Relaxed crystal structures

InSbBr6 (C2), relaxed in vdW-DF-cx:
{"group": "C2", "cell": {"a": 6.875, "b": 11.92, "c": 6.78, "beta": 109.26}, "sites": [["In", "2a", 0, 0, 0], ["Sb", "2a", 0, 0.3329, 0], ["Br", "4c", 0.2358, 0.1594, 0.2515], ["Br", "4c", 0.239, 0.9985, 0.754], ["Br", "4c", 0.2422, 0.8417, 0.2487]]}

InBr (Cmcm), relaxed in vdW-DF-cx:
{"group": "Cmcm", "cell": {"a": 4.456, "b": 12.129, "c": 4.551}, "sites": [["In", "4c", 0, 0.3965, 0.25], ["Br", "4c", 0, 0.1483, 0.25]]}

InOBr (Pmmn), relaxed in vdW-DF-cx:
{"group": "Pmmn", "origin": 2, "cell": {"a": 4.08, "b": 3.637, "c": 8.76}, "sites": [["In", "2b", 0.25, 0.75, 0.114], ["O", "2a", 0.25, 0.25, 0.9624], ["Br", "2a", 0.25, 0.25, 0.3379]]}

CsInBr2 (P4/mmm), relaxed in vdW-DF-cx:
{"group": "P4/mmm", "cell": {"a": 5.779, "c": 4.066}, "sites": [["In", "1a", 0, 0, 0], ["Cs", "1c", 0.5, 0.5, 0], ["Br", "2e", 0, 0.5, 0.5]]}

CaInBr3 (Cmcm), relaxed in vdW-DF-cx:
{"group": "Cmcm", "cell": {"a": 4.215, "b": 13.793, "c": 10.795}, "sites": [["Ca", "4a", 0, 0, 0], ["In", "4c", 0, 0.2582, 0.25], ["Br", "4c", 0, 0.9323, 0.25], ["Br", "8f", 0, 0.638, 0.0477]]}

K4InBr5 (I4/m), relaxed in vdW-DF-cx:
{"group": "I4/m", "cell": {"a": 10.418, "c": 6.576}, "sites": [["In", "2a", 0, 0, 0], ["K", "8h", 0.201, 0.3985, 0], ["Br", "2b", 0, 0, 0.5], ["Br", "8h", 0.3011, 0.0998, 0]]}

Na4InBr5 (I4/m), relaxed in vdW-DF-cx:
{"group": "I4/m", "cell": {"a": 9.665, "c": 6.136}, "sites": [["In", "2a", 0, 0, 0], ["Na", "8h", 0.1981, 0.3928, 0], ["Br", "2b", 0, 0, 0.5], ["Br", "8h", 0.316, 0.1093, 0]]}

Na2InBr3 (Immm), relaxed in vdW-DF-cx:
{"group": "Immm", "cell": {"a": 4.301, "b": 13.292, "c": 6.263}, "sites": [["In", "2a", 0, 0, 0], ["Na", "4g", 0, 0.3358, 0], ["Br", "2c", 0.5, 0.5, 0], ["Br", "4h", 0, 0.3167, 0.5]]}

K2InBr3 (Immm), relaxed in vdW-DF-cx:
{"group": "Immm", "cell": {"a": 4.652, "b": 13.987, "c": 6.561}, "sites": [["In", "2a", 0, 0, 0], ["K", "4g", 0, 0.3347, 0], ["Br", "2c", 0.5, 0.5, 0], ["Br", "4h", 0, 0.332, 0.5]]}

KInBr2 (Pmmn), relaxed in vdW-DF-cx:
{"group": "Pmmn", "origin": 2, "cell": {"a": 4.65, "b": 6.551, "c": 9.323}, "sites": [["In", "2a", 0.25, 0.25, 0.1259], ["K", "2a", 0.25, 0.25, 0.6273], ["Br", "2b", 0.25, 0.75, 0.1264], ["Br", "2b", 0.25, 0.75, 0.6232]]}

InBr3 (C2/m), relaxed in vdW-DF-cx:
{"group": "C2/m", "cell": {"a": 6.743, "b": 11.674, "c": 6.748, "beta": 108.87}, "sites": [["In", "4g", 0, 0.1666, 0], ["Br", "4i", 0.2316, 0, 0.2457], ["Br", "8j", 0.2519, 0.327, 0.2434]]}

K2InBr3 (I4/mmm), relaxed in vdW-DF-cx:
{"group": "I4/mmm", "cell": {"a": 4.644, "c": 19.742}, "sites": [["In", "2a", 0, 0, 0], ["K", "4e", 0, 0, 0.3348], ["Br", "2b", 0, 0, 0.5], ["Br", "4e", 0, 0, 0.1669]]}

K2InBr3 (Cmcm), relaxed in vdW-DF-cx:
{"group": "Cmcm", "cell": {"a": 4.566, "b": 38.539, "c": 4.667}, "sites": [["In", "4c", 0, 0.465, 0.25], ["K", "4c", 0, 0.2935, 0.25], ["K", "4c", 0, 0.1225, 0.25], ["Br", "4c", 0, 0.3805, 0.25], ["Br", "4c", 0, 0.2078, 0.25], ["Br", "4c", 0, 0.0412, 0.25]]}
